Relaxed structures from a DFT study of an adatom of Sb on free-standing monolayer 2H-MoTe2

They can include metastable forms and reference structures, such as a clean host or a free molecule. Learned potentials proposed many of the starting structures, and made any amorphous part.

A slab (Mo36SbTe72, net moment 1 μB), relaxed in HSE06:
109
Lattice="21.0747 0 0 -10.5374 18.2512 0 0 0 20" pbc="T T F"
Te -0.006 2.04 6.916
Te 3.517 2.044 6.907
Te 7.023 2.026 6.937
Te 10.538 2.027 6.925
Te 14.049 2.027 6.926
Te 17.565 2.026 6.941
Te -1.758 5.075 6.927
Te 1.756 5.065 6.945
Te 5.269 5.075 6.927
Te 8.781 5.07 6.926
Te 12.294 5.07 6.932
Te 15.806 5.07 6.927
Te -3.511 8.112 6.937
Te 0.001 8.112 6.932
Te 3.512 8.112 6.931
Te 7.024 8.113 6.936
Te 10.537 8.111 6.927
Te 14.05 8.111 6.928
Te -5.265 11.149 6.928
Te -1.756 11.154 6.932
Te 1.757 11.153 6.939
Te 5.269 11.155 6.932
Te 8.778 11.15 6.927
Te 12.294 11.156 6.944
Te -7.018 14.184 6.92
Te -3.518 14.197 6.946
Te 0.001 14.194 6.93
Te 3.514 14.194 6.931
Te 7.033 14.199 6.949
Te 10.531 14.186 6.917
Te -5.253 17.232 6.905
Te -1.751 17.235 6.926
Te 1.757 17.235 6.935
Te 5.264 17.235 6.926
Te 8.769 17.235 6.911
Te -8.783 17.234 6.978
Mo 3.579 0.035 8.698
Mo 10.534 0.003 8.716
Mo 14.054 0.003 8.717
Mo 21.01 0.03 8.711
Mo 1.758 3.017 8.718
Mo 5.256 3.05 8.714
Mo 8.787 3.045 8.714
Mo 12.293 3.037 8.715
Mo 15.799 3.045 8.715
Mo -1.744 3.053 8.718
Mo -0.01 6.086 8.721
Mo 3.521 6.087 8.72
Mo 7.026 6.079 8.717
Mo 10.533 6.085 8.715
Mo 14.054 6.085 8.716
Mo 17.561 6.079 8.718
Mo -1.751 9.128 8.721
Mo 1.757 9.12 8.721
Mo 5.264 9.128 8.72
Mo 8.786 9.127 8.718
Mo 12.293 9.117 8.717
Mo 15.801 9.127 8.719
Mo -7.007 12.171 8.72
Mo -3.515 12.157 8.721
Mo -0.004 12.17 8.721
Mo 3.517 12.17 8.721
Mo 7.028 12.157 8.721
Mo 10.519 12.175 8.718
Mo 12.29 15.14 8.719
Mo -5.29 15.225 8.72
Mo -1.748 15.214 8.719
Mo 1.757 15.203 8.719
Mo 5.261 15.216 8.72
Mo 8.807 15.225 8.723
Mo -3.513 18.235 8.713
Mo 7.025 18.232 8.715
Te -8.777 17.241 10.39
Te -0.008 2.036 10.518
Te 3.521 2.027 10.517
Te 7.024 2.026 10.492
Te 10.537 2.029 10.504
Te 14.049 2.028 10.505
Te 17.562 2.026 10.493
Te -1.76 5.073 10.511
Te 1.757 5.061 10.495
Te 5.271 5.07 10.508
Te 8.782 5.068 10.505
Te 12.293 5.069 10.498
Te 15.804 5.068 10.506
Te -3.513 8.11 10.502
Te 0 8.111 10.511
Te 3.513 8.111 10.51
Te 7.026 8.11 10.501
Te 10.537 8.109 10.506
Te 14.049 8.109 10.507
Te -5.266 11.147 10.513
Te 8.779 11.149 10.513
Te -1.756 11.154 10.51
Te 1.757 11.153 10.504
Te 5.269 11.154 10.51
Te 12.293 11.153 10.494
Te -7.018 14.183 10.522
Te -3.518 14.201 10.495
Te 0 14.196 10.51
Te 3.513 14.196 10.51
Te 7.032 14.2 10.496
Te 10.534 14.184 10.527
Te -5.266 17.245 10.52
Te -1.755 17.239 10.507
Te 1.756 17.238 10.5
Te 5.266 17.239 10.51
Te 8.775 17.242 10.526
Sb -8.783 17.206 13.095

A slab (Mo36SbTe72, net moment 3 μB), relaxed in HSE06:
109
Lattice="21.0747 0 0 -10.5374 18.2512 0 0 0 20" pbc="T T F"
Te 0.001 2.028 6.519
Te 3.513 2.025 6.523
Te 7.025 2.028 6.518
Te 10.537 2.028 6.516
Te 14.05 2.027 6.514
Te 17.563 2.027 6.516
Te -1.756 5.069 6.516
Te 1.757 5.068 6.518
Te 5.269 5.068 6.518
Te 8.781 5.069 6.515
Te 12.294 5.069 6.514
Te 15.806 5.069 6.514
Te -3.512 8.112 6.514
Te 0 8.111 6.515
Te 3.513 8.11 6.516
Te 7.025 8.111 6.515
Te 10.537 8.112 6.514
Te 14.05 8.112 6.514
Te -5.269 11.154 6.515
Te -1.756 11.154 6.515
Te 1.756 11.153 6.515
Te 5.269 11.153 6.515
Te 8.781 11.154 6.515
Te 12.294 11.154 6.516
Te -7.025 14.195 6.518
Te -3.514 14.196 6.517
Te -0.001 14.196 6.516
Te 3.513 14.195 6.515
Te 7.026 14.196 6.516
Te 10.539 14.196 6.518
Te -8.779 17.238 6.524
Te -5.271 17.239 6.524
Te -1.758 17.238 6.517
Te 1.756 17.237 6.515
Te 5.269 17.237 6.515
Te 8.783 17.238 6.517
Mo -0.002 0.001 8.307
Mo 3.512 0.001 8.315
Mo 7.027 0.002 8.307
Mo 10.538 0 8.303
Mo 14.05 0 8.302
Mo 17.562 0 8.303
Mo -1.757 3.042 8.304
Mo 1.755 3.042 8.307
Mo 5.271 3.042 8.307
Mo 8.782 3.043 8.304
Mo 12.294 3.042 8.301
Mo 15.806 3.042 8.301
Mo -3.513 6.084 8.301
Mo 0 6.084 8.303
Mo 3.512 6.083 8.305
Mo 7.026 6.084 8.303
Mo 10.538 6.084 8.301
Mo 14.05 6.084 8.301
Mo -5.268 9.125 8.301
Mo -1.756 9.125 8.302
Mo 1.756 9.126 8.303
Mo 5.269 9.125 8.303
Mo 8.781 9.125 8.302
Mo 12.294 9.125 8.301
Mo -7.025 12.166 8.303
Mo -3.512 12.167 8.303
Mo 0 12.167 8.302
Mo 3.512 12.167 8.302
Mo 7.025 12.167 8.303
Mo 10.537 12.167 8.303
Mo -8.78 15.207 8.307
Mo -5.27 15.207 8.306
Mo -1.757 15.21 8.304
Mo 1.756 15.209 8.302
Mo 5.269 15.209 8.303
Mo 8.782 15.21 8.304
Te -0.003 2.03 10.094
Te 3.513 2.032 10.096
Te 7.029 2.03 10.095
Te 10.539 2.028 10.09
Te 14.05 2.028 10.089
Te 17.561 2.028 10.09
Te -1.757 5.071 10.09
Te 1.755 5.072 10.092
Te 5.27 5.072 10.092
Te 8.783 5.071 10.09
Te 12.294 5.07 10.088
Te 15.806 5.07 10.088
Te -3.512 8.111 10.089
Te 0 8.112 10.09
Te 3.512 8.112 10.09
Te 7.025 8.112 10.09
Te 10.538 8.111 10.089
Te 14.05 8.111 10.088
Te -5.268 11.152 10.09
Te -1.756 11.153 10.089
Te 1.756 11.154 10.089
Te 5.269 11.154 10.089
Te 8.781 11.153 10.09
Te 12.293 11.152 10.09
Te -7.025 14.191 10.095
Te -3.511 14.193 10.092
Te 0.001 14.195 10.09
Te 3.513 14.195 10.089
Te 7.025 14.195 10.09
Te 10.536 14.193 10.092
Te -8.784 17.235 10.095
Te -5.265 17.235 10.095
Te -1.754 17.237 10.092
Te 1.757 17.237 10.089
Te 5.268 17.237 10.09
Te 8.779 17.237 10.092
Sb -7.023 18.248 13.486

A slab (Mo36SbTe72, charge +2, net moment 1 μB), relaxed in HSE06:
109
Lattice="21.0747 0 0 -10.5374 18.2512 0 0 0 20" pbc="T T F"
Te 3.524 2.029 6.885
Te 7.027 2.031 6.884
Te 10.537 2.03 6.887
Te 14.044 2.029 6.885
Te 17.544 2.032 6.886
Te -1.769 5.077 6.881
Te 1.762 5.079 6.883
Te 5.268 5.07 6.909
Te 8.782 5.07 6.882
Te 12.29 5.074 6.885
Te 15.806 5.072 6.903
Te -3.519 8.115 6.886
Te 0.002 8.099 6.911
Te 3.517 8.112 6.884
Te 7.026 8.113 6.882
Te 10.539 8.115 6.883
Te 14.047 8.113 6.881
Te -1.756 11.15 6.883
Te -5.267 11.155 6.888
Te 1.756 11.151 6.885
Te 5.271 11.154 6.887
Te 8.783 11.152 6.885
Te 12.293 11.154 6.882
Te -7.023 14.191 6.887
Te -3.514 14.196 6.883
Te 0.001 14.195 6.887
Te 3.516 14.194 6.886
Te 7.023 14.192 6.886
Te 10.541 14.198 6.903
Te -8.779 17.225 6.883
Te -5.277 17.245 6.91
Te -1.757 17.237 6.886
Te 1.757 17.239 6.887
Te 5.279 17.244 6.905
Te 8.777 17.222 6.887
Te -0.001 2.029 6.98
Mo 3.482 0.014 8.694
Mo 7.037 0.014 8.681
Mo 10.534 0.002 8.677
Mo 14.046 0.007 8.681
Mo 17.588 0.015 8.692
Mo 5.273 3.023 8.689
Mo 8.778 3.043 8.678
Mo 12.294 3.045 8.677
Mo 15.792 3.032 8.688
Mo 1.839 3.09 8.699
Mo 19.236 3.089 8.698
Mo -0.005 6.048 8.692
Mo -3.5 6.096 8.687
Mo 3.496 6.096 8.689
Mo 7.039 6.093 8.679
Mo 10.531 6.088 8.674
Mo 14.042 6.091 8.678
Mo -1.769 9.126 8.68
Mo 1.774 9.127 8.681
Mo 5.269 9.124 8.677
Mo 8.78 9.122 8.674
Mo 12.296 9.129 8.674
Mo 15.799 9.125 8.677
Mo -3.505 12.171 8.676
Mo -0.003 12.164 8.676
Mo 3.511 12.164 8.676
Mo 7.028 12.167 8.677
Mo 10.539 12.162 8.678
Mo 14.046 12.163 8.677
Mo -8.763 15.215 8.688
Mo -5.271 15.199 8.681
Mo -1.76 15.207 8.676
Mo 1.761 15.211 8.676
Mo 5.272 15.203 8.681
Mo 8.767 15.205 8.688
Mo 10.538 18.159 8.699
Te -0.002 2.029 10.322
Te 3.542 2.026 10.501
Te 7.039 2.029 10.48
Te 10.538 2.029 10.466
Te 14.033 2.027 10.478
Te 17.526 2.03 10.496
Te -1.775 5.095 10.501
Te 1.768 5.097 10.502
Te 5.278 5.076 10.461
Te 8.786 5.071 10.47
Te 12.287 5.075 10.467
Te 15.796 5.078 10.464
Te -3.523 8.125 10.475
Te 0.001 8.111 10.458
Te 3.521 8.123 10.479
Te 7.028 8.117 10.47
Te 10.539 8.115 10.465
Te 14.045 8.116 10.47
Te 8.782 11.149 10.467
Te -5.266 11.155 10.463
Te -1.755 11.154 10.471
Te 1.755 11.156 10.469
Te 5.27 11.154 10.465
Te 12.294 11.151 10.47
Te -7.016 14.181 10.476
Te -3.51 14.194 10.471
Te 0.001 14.195 10.463
Te 3.511 14.192 10.468
Te 7.016 14.183 10.477
Te 10.541 14.187 10.466
Te -8.767 17.211 10.501
Te -5.266 17.239 10.459
Te -1.753 17.234 10.469
Te 1.754 17.237 10.468
Te 5.269 17.238 10.464
Te 8.764 17.207 10.497
Sb 0.021 2.029 13.119

A slab (Mo36SbTe72, charge -1), relaxed in r2SCAN+rVV10:
109
Lattice="21.2375 0 0 -10.6187 18.3922 0 0 0 20" pbc="T T F"
Te 0.003 2.064 6.926
Te 3.543 2.065 6.926
Te -7.06 14.295 6.925
Te 10.603 14.296 6.925
Te -5.29 17.362 6.926
Te 8.834 17.361 6.926
Te 7.074 2.041 6.97
Te 10.621 2.041 6.963
Te 14.162 2.041 6.963
Te 17.708 2.04 6.97
Te -1.765 5.116 6.961
Te 1.772 5.108 6.98
Te 5.309 5.117 6.961
Te 8.848 5.111 6.963
Te 12.391 5.109 6.969
Te 15.934 5.11 6.963
Te -3.533 8.177 6.974
Te 0.004 8.178 6.971
Te 3.539 8.178 6.97
Te 7.077 8.178 6.974
Te 10.619 8.177 6.962
Te 14.163 8.177 6.962
Te -5.301 11.239 6.96
Te -1.765 11.242 6.97
Te 1.771 11.241 6.98
Te 5.308 11.242 6.971
Te 8.844 11.239 6.96
Te 12.39 11.249 6.969
Te -3.54 14.307 6.979
Te 0.003 14.303 6.97
Te 3.541 14.303 6.971
Te 7.084 14.307 6.98
Te -8.846 17.371 6.984
Te -1.763 17.366 6.961
Te 1.772 17.366 6.975
Te 5.307 17.366 6.961
Mo 3.61 0.041 8.716
Mo 21.172 0.04 8.716
Mo -1.745 3.073 8.748
Mo 5.29 3.074 8.748
Mo -7.06 12.278 8.747
Mo 10.604 12.278 8.747
Mo 12.391 15.249 8.715
Mo -3.542 18.371 8.747
Mo 7.087 18.37 8.748
Mo 10.616 0.001 8.76
Mo 14.166 0.001 8.76
Mo 1.773 3.038 8.752
Mo 8.855 3.069 8.754
Mo 12.391 3.06 8.757
Mo 15.928 3.068 8.754
Mo -3.535 6.127 8.76
Mo -0.006 6.137 8.763
Mo 3.55 6.137 8.763
Mo 7.08 6.128 8.76
Mo 10.617 6.135 8.757
Mo 14.166 6.134 8.757
Mo -5.31 9.201 8.759
Mo -1.761 9.201 8.766
Mo 1.772 9.194 8.769
Mo 5.304 9.201 8.766
Mo 8.854 9.201 8.76
Mo 12.391 9.192 8.753
Mo -3.538 12.253 8.762
Mo -0.002 12.265 8.769
Mo 3.544 12.265 8.769
Mo 7.081 12.253 8.763
Mo -5.333 15.342 8.751
Mo -1.76 15.332 8.763
Mo 1.772 15.32 8.767
Mo 5.303 15.332 8.763
Mo 8.877 15.342 8.752
Te 7.07 2.038 10.533
Te 17.713 2.038 10.534
Te 1.772 5.092 10.542
Te 12.391 5.11 10.546
Te 12.391 11.254 10.533
Te -3.554 14.315 10.541
Te 7.097 14.315 10.542
Te -8.846 17.371 10.452
Te 0.005 2.025 10.561
Te 3.541 2.026 10.561
Te 10.618 2.045 10.552
Te 14.165 2.044 10.553
Te -1.765 5.102 10.556
Te 5.31 5.103 10.556
Te 8.85 5.107 10.552
Te 15.933 5.106 10.552
Te -3.539 8.175 10.551
Te 0.002 8.172 10.563
Te 3.541 8.173 10.563
Te 7.082 8.175 10.551
Te 10.623 8.178 10.552
Te 14.159 8.178 10.552
Te -5.314 11.246 10.555
Te -1.771 11.242 10.563
Te 1.771 11.241 10.56
Te 5.314 11.243 10.563
Te 8.857 11.246 10.555
Te -7.093 14.317 10.561
Te -0.001 14.307 10.563
Te 3.544 14.307 10.563
Te 10.637 14.317 10.561
Te -5.325 17.38 10.561
Te -1.775 17.374 10.556
Te 1.772 17.373 10.551
Te 5.32 17.374 10.556
Te 8.87 17.379 10.562
Sb -8.841 17.374 13.075

A slab (Mo36SbTe72, charge -1, net moment 2 μB), relaxed in r2SCAN+rVV10:
109
Lattice="21.2375 0 0 -10.6187 18.3922 0 0 0 20" pbc="T T F"
Te 0.006 2.045 6.895
Te 3.54 2.03 6.921
Te 7.074 2.045 6.894
Te 10.615 2.041 6.895
Te 14.159 2.04 6.893
Te 17.703 2.041 6.895
Te -1.764 5.112 6.897
Te 1.775 5.104 6.909
Te 5.304 5.104 6.908
Te 8.844 5.112 6.897
Te 12.386 5.11 6.893
Te 15.931 5.11 6.893
Te -3.534 8.177 6.897
Te 0.003 8.176 6.905
Te 3.54 8.175 6.908
Te 7.076 8.176 6.905
Te 10.614 8.177 6.897
Te 14.159 8.18 6.896
Te -5.305 11.243 6.895
Te -1.771 11.247 6.909
Te 1.77 11.239 6.908
Te 5.309 11.239 6.908
Te 8.851 11.247 6.909
Te 12.385 11.244 6.895
Te -7.079 14.319 6.923
Te -3.551 14.312 6.921
Te -0.007 14.303 6.909
Te 3.54 14.301 6.906
Te 7.086 14.303 6.909
Te 10.631 14.312 6.921
Te -8.837 17.363 6.922
Te -5.321 17.363 6.922
Te -1.77 17.365 6.895
Te 1.77 17.364 6.897
Te 5.31 17.364 6.897
Te 8.851 17.364 6.895
Mo 7.089 0.006 8.675
Mo 21.228 0.006 8.675
Mo -1.767 3.069 8.688
Mo 1.766 3.063 8.703
Mo 5.314 3.063 8.703
Mo 8.847 3.069 8.688
Mo 12.389 3.066 8.684
Mo 15.928 3.065 8.684
Mo -3.537 6.132 8.689
Mo 0.002 6.131 8.696
Mo 3.54 6.134 8.702
Mo 7.078 6.132 8.696
Mo 10.617 6.132 8.689
Mo 14.158 6.13 8.685
Mo -5.304 9.196 8.688
Mo -1.768 9.196 8.697
Mo 1.771 9.197 8.702
Mo 5.308 9.197 8.702
Mo 8.848 9.196 8.696
Mo 12.384 9.197 8.688
Mo 14.159 12.249 8.676
Mo -3.544 12.26 8.704
Mo 0.004 12.259 8.703
Mo 3.54 12.259 8.702
Mo 7.076 12.259 8.703
Mo 10.623 12.259 8.704
Mo -8.837 15.334 8.733
Mo -5.32 15.334 8.733
Mo -1.77 15.331 8.704
Mo 1.77 15.325 8.697
Mo 5.31 15.325 8.696
Mo 8.85 15.331 8.704
Mo -7.078 18.378 8.733
Mo 0.002 18.388 8.688
Mo 3.54 18.39 8.689
Mo 7.078 18.388 8.688
Te -0.006 2.037 10.489
Te 3.54 2.048 10.504
Te 7.086 2.037 10.489
Te 10.619 2.043 10.477
Te 14.159 2.045 10.479
Te 17.699 2.043 10.477
Te -1.771 5.107 10.485
Te 1.768 5.107 10.494
Te 5.312 5.107 10.494
Te 8.85 5.107 10.485
Te 12.39 5.108 10.479
Te 15.927 5.108 10.479
Te -3.542 8.174 10.486
Te -0.001 8.173 10.491
Te 3.54 8.176 10.497
Te 7.081 8.173 10.491
Te 10.621 8.174 10.485
Te 14.159 8.175 10.477
Te -5.318 11.238 10.49
Te -1.772 11.239 10.494
Te 1.771 11.238 10.498
Te 5.308 11.238 10.498
Te 8.852 11.238 10.494
Te 12.398 11.238 10.49
Te -7.079 14.315 10.544
Te -3.535 14.303 10.506
Te 0 14.307 10.494
Te 3.54 14.307 10.491
Te 7.08 14.307 10.494
Te 10.615 14.302 10.506
Te -8.839 17.365 10.545
Te -5.318 17.365 10.546
Te -1.773 17.379 10.489
Te 1.769 17.372 10.485
Te 5.311 17.372 10.485
Te 8.852 17.379 10.489
Sb -7.071 16.354 13.107

A slab (Mo36SbTe72, charge -1), relaxed in HSE06:
109
Lattice="21.0747 0 0 -10.5374 18.2512 0 0 0 20" pbc="T T F"
Te 0.001 2.046 6.932
Te 3.513 2.047 6.932
Te -7.008 14.187 6.932
Te 10.522 14.187 6.932
Te -5.251 17.228 6.932
Te 8.766 17.228 6.932
Te 7.018 2.023 6.973
Te 10.537 2.025 6.964
Te 14.052 2.025 6.964
Te 17.571 2.023 6.974
Te -1.753 5.076 6.963
Te 1.757 5.066 6.983
Te 5.267 5.076 6.963
Te 8.779 5.071 6.964
Te 12.294 5.07 6.971
Te 15.81 5.071 6.964
Te -3.508 8.114 6.977
Te 0.002 8.113 6.972
Te 3.51 8.114 6.972
Te 7.022 8.114 6.977
Te 10.536 8.115 6.965
Te 14.052 8.115 6.965
Te -5.262 11.153 6.963
Te -1.753 11.154 6.972
Te 1.757 11.153 6.982
Te 5.266 11.155 6.972
Te 8.775 11.153 6.964
Te 12.294 11.163 6.974
Te -3.515 14.197 6.984
Te 0.001 14.192 6.972
Te 3.512 14.192 6.972
Te 7.029 14.197 6.984
Te -8.78 17.238 6.985
Te -1.751 17.232 6.963
Te 1.757 17.233 6.977
Te 5.265 17.232 6.963
Mo 3.577 0.036 8.716
Mo 21.013 0.036 8.716
Mo -1.733 3.049 8.744
Mo 1.757 3.013 8.749
Mo 8.786 3.045 8.749
Mo 15.803 3.044 8.749
Mo 5.248 3.05 8.744
Mo 12.294 9.121 8.75
Mo -7.007 12.183 8.745
Mo 10.52 12.183 8.745
Mo 12.294 15.138 8.716
Mo -5.293 15.224 8.749
Mo 8.807 15.224 8.75
Mo -3.516 18.229 8.744
Mo 7.03 18.228 8.744
Mo 10.533 0.002 8.755
Mo 14.056 0.001 8.755
Mo 12.294 3.036 8.752
Mo -3.51 6.078 8.755
Mo -0.008 6.089 8.758
Mo 3.521 6.089 8.758
Mo 7.024 6.079 8.755
Mo 10.533 6.087 8.752
Mo 14.056 6.087 8.752
Mo -5.272 9.13 8.755
Mo -1.749 9.13 8.761
Mo 1.756 9.121 8.763
Mo 5.262 9.13 8.761
Mo 8.785 9.13 8.755
Mo -3.512 12.157 8.758
Mo -0.003 12.17 8.763
Mo 3.517 12.17 8.763
Mo 7.025 12.158 8.758
Mo -1.746 15.214 8.758
Mo 1.757 15.201 8.761
Mo 5.26 15.214 8.758
Te 7.014 2.022 10.521
Te 10.535 2.029 10.54
Te 14.054 2.028 10.54
Te 17.574 2.021 10.521
Te -1.754 5.062 10.544
Te 1.757 5.052 10.53
Te 5.268 5.063 10.544
Te 8.78 5.067 10.54
Te 12.294 5.07 10.533
Te 15.808 5.067 10.54
Te -3.513 8.111 10.538
Te 7.026 8.111 10.538
Te 10.54 8.115 10.54
Te 14.048 8.115 10.54
Te -5.274 11.159 10.545
Te 1.757 11.153 10.546
Te 8.787 11.159 10.544
Te 12.294 11.167 10.522
Te -3.527 14.204 10.53
Te 7.04 14.204 10.53
Te -8.779 17.238 10.451
Te -1.762 17.24 10.544
Te 1.757 17.239 10.538
Te 5.276 17.239 10.544
Te 0.002 2.008 10.552
Te 3.512 2.008 10.551
Te 0 8.109 10.551
Te 3.513 8.109 10.55
Te -1.758 11.155 10.551
Te 5.271 11.155 10.551
Te -7.041 14.208 10.552
Te -0.002 14.197 10.551
Te 3.515 14.197 10.551
Te 10.555 14.208 10.552
Te -5.285 17.246 10.552
Te 8.8 17.246 10.552
Sb -8.779 17.224 13.068

A slab (Mo36SbTe72, charge -1, net moment 2 μB), relaxed in HSE06:
109
Lattice="21.0747 0 0 -10.5374 18.2512 0 0 0 20" pbc="T T F"
Te 0.006 2.028 6.863
Te 3.512 2.013 6.891
Te 7.019 2.03 6.861
Te 10.533 2.026 6.861
Te 14.05 2.025 6.861
Te 17.567 2.025 6.864
Te -1.751 5.071 6.864
Te 1.762 5.065 6.875
Te 5.264 5.066 6.875
Te 8.776 5.073 6.864
Te 12.291 5.071 6.86
Te 15.809 5.07 6.86
Te -3.508 8.114 6.862
Te 0.004 8.113 6.87
Te 3.513 8.112 6.875
Te 7.022 8.114 6.872
Te 10.533 8.115 6.864
Te 14.049 8.116 6.861
Te -5.266 11.158 6.86
Te -1.757 11.16 6.872
Te 1.758 11.153 6.873
Te 5.27 11.154 6.875
Te 8.783 11.16 6.876
Te 12.289 11.158 6.862
Te -7.026 14.212 6.889
Te -3.526 14.203 6.887
Te -0.005 14.194 6.872
Te 3.514 14.192 6.872
Te 7.032 14.194 6.877
Te 10.55 14.203 6.892
Te -8.767 17.229 6.891
Te -5.284 17.23 6.888
Te -1.758 17.232 6.86
Te 1.757 17.232 6.863
Te 5.27 17.232 6.866
Te 8.783 17.231 6.865
Mo 7.032 0.005 8.635
Mo 21.068 0.005 8.638
Mo -1.754 3.044 8.649
Mo 8.779 3.044 8.647
Mo 12.294 3.042 8.645
Mo 15.806 3.042 8.645
Mo -3.511 6.084 8.648
Mo 10.536 6.085 8.648
Mo 14.05 6.083 8.644
Mo -5.265 9.126 8.645
Mo 12.29 9.126 8.647
Mo 14.05 12.159 8.635
Mo 0.001 18.248 8.646
Mo 3.512 18.249 8.649
Mo 7.024 18.248 8.65
Mo 1.752 3.041 8.663
Mo 5.273 3.041 8.662
Mo 0.002 6.085 8.655
Mo 3.513 6.087 8.662
Mo 7.024 6.085 8.656
Mo -1.754 9.126 8.653
Mo 1.758 9.127 8.66
Mo 5.268 9.126 8.661
Mo 8.78 9.126 8.656
Mo -3.515 12.164 8.659
Mo 0.003 12.166 8.659
Mo 3.513 12.166 8.661
Mo 7.022 12.166 8.663
Mo 10.54 12.164 8.664
Mo -8.769 15.217 8.697
Mo -5.281 15.217 8.694
Mo -1.755 15.213 8.659
Mo 1.756 15.208 8.654
Mo 5.269 15.208 8.657
Mo 8.78 15.213 8.665
Mo -7.025 18.236 8.696
Te -0.005 2.021 10.443
Te 7.031 2.02 10.44
Te 10.537 2.027 10.429
Te 14.05 2.029 10.432
Te 17.563 2.028 10.432
Te -1.757 5.068 10.437
Te 1.754 5.07 10.446
Te 5.271 5.069 10.446
Te 8.783 5.067 10.437
Te 12.295 5.069 10.432
Te 15.805 5.07 10.432
Te -3.514 8.112 10.435
Te -0.002 8.111 10.442
Te 3.512 8.113 10.449
Te 7.027 8.111 10.444
Te 10.541 8.111 10.437
Te 14.051 8.113 10.429
Te -5.277 11.153 10.439
Te -1.758 11.152 10.443
Te 1.756 11.153 10.448
Te 5.267 11.153 10.45
Te 8.783 11.151 10.447
Te 12.304 11.152 10.441
Te 0 14.198 10.444
Te 3.511 14.197 10.443
Te 7.024 14.198 10.448
Te -1.76 17.245 10.439
Te 1.754 17.239 10.436
Te 5.269 17.239 10.439
Te 8.785 17.246 10.443
Te 3.513 2.036 10.456
Te -7.024 14.205 10.499
Te -3.505 14.191 10.453
Te 10.531 14.191 10.458
Te -8.772 17.232 10.502
Te -5.276 17.232 10.5
Sb -7.022 16.22 13.14

A slab (Mo36SbTe72, charge -2, net moment 1 μB), relaxed in r2SCAN+rVV10:
109
Lattice="21.2375 0 0 -10.6187 18.3922 0 0 0 20" pbc="T T F"
Te 0.001 2.056 6.925
Te 3.539 2.058 6.922
Te -7.064 14.297 6.92
Te 10.605 14.297 6.921
Te -5.295 17.36 6.918
Te 8.836 17.361 6.923
Te 7.071 2.036 6.961
Te 10.619 2.039 6.951
Te 14.16 2.039 6.953
Te 17.707 2.036 6.965
Te -1.767 5.111 6.954
Te 1.77 5.102 6.972
Te 5.308 5.113 6.951
Te 8.847 5.108 6.952
Te 12.389 5.108 6.957
Te 15.932 5.108 6.954
Te -3.535 8.175 6.964
Te 0.002 8.174 6.962
Te 3.538 8.175 6.961
Te 7.076 8.176 6.963
Te 10.618 8.177 6.951
Te 14.161 8.176 6.951
Te -5.303 11.239 6.95
Te -1.768 11.241 6.961
Te 1.77 11.239 6.97
Te 5.308 11.241 6.961
Te 8.844 11.239 6.951
Te 12.389 11.249 6.957
Te -3.545 14.307 6.972
Te 0 14.302 6.961
Te 3.54 14.302 6.962
Te 7.085 14.307 6.972
Te -8.848 17.369 6.987
Te -1.766 17.364 6.952
Te 1.771 17.365 6.964
Te 5.308 17.365 6.955
Mo 3.611 0.034 8.715
Mo 10.615 0 8.747
Mo 14.163 0 8.748
Mo 21.172 0.033 8.719
Mo 1.771 3.034 8.744
Mo -1.746 3.068 8.741
Mo 5.287 3.07 8.737
Mo 8.854 3.065 8.74
Mo 12.389 3.059 8.744
Mo 15.925 3.065 8.743
Mo -3.537 6.125 8.748
Mo 7.078 6.125 8.746
Mo 10.615 6.134 8.743
Mo 14.163 6.133 8.744
Mo -5.312 9.2 8.746
Mo 8.853 9.2 8.746
Mo 12.389 9.195 8.74
Mo -7.064 12.277 8.735
Mo 10.605 12.276 8.736
Mo 12.391 15.248 8.714
Mo -5.337 15.344 8.744
Mo 8.876 15.343 8.745
Mo -3.547 18.366 8.736
Mo 7.088 18.368 8.741
Mo -0.008 6.132 8.752
Mo 3.549 6.133 8.75
Mo -1.764 9.2 8.753
Mo 1.77 9.191 8.756
Mo 5.305 9.2 8.753
Mo -3.541 12.253 8.751
Mo -0.004 12.263 8.756
Mo 3.544 12.263 8.756
Mo 7.081 12.253 8.751
Mo -1.763 15.33 8.751
Mo 1.77 15.319 8.754
Mo 5.304 15.329 8.752
Te -8.844 17.366 10.45
Te 7.069 2.035 10.518
Te 10.616 2.043 10.536
Te 14.16 2.043 10.538
Te 17.708 2.036 10.523
Te -1.768 5.101 10.543
Te 1.771 5.091 10.529
Te 5.31 5.101 10.541
Te 8.849 5.105 10.535
Te 12.389 5.108 10.53
Te 15.929 5.106 10.537
Te -3.541 8.173 10.535
Te 0 8.171 10.547
Te 3.541 8.17 10.547
Te 7.082 8.172 10.534
Te 10.622 8.177 10.535
Te 14.156 8.178 10.535
Te -5.316 11.244 10.54
Te -1.773 11.241 10.547
Te 1.77 11.239 10.543
Te 5.314 11.24 10.547
Te 8.856 11.243 10.54
Te 12.389 11.251 10.52
Te -3.556 14.313 10.529
Te -0.003 14.306 10.548
Te 3.542 14.305 10.548
Te 7.096 14.311 10.53
Te -1.777 17.372 10.54
Te 1.769 17.371 10.536
Te 5.316 17.371 10.542
Te 0.003 2.026 10.553
Te 3.541 2.026 10.551
Te -7.093 14.312 10.553
Te 10.634 14.312 10.551
Te -5.322 17.377 10.556
Te 8.864 17.375 10.556
Sb -8.839 17.342 13.082
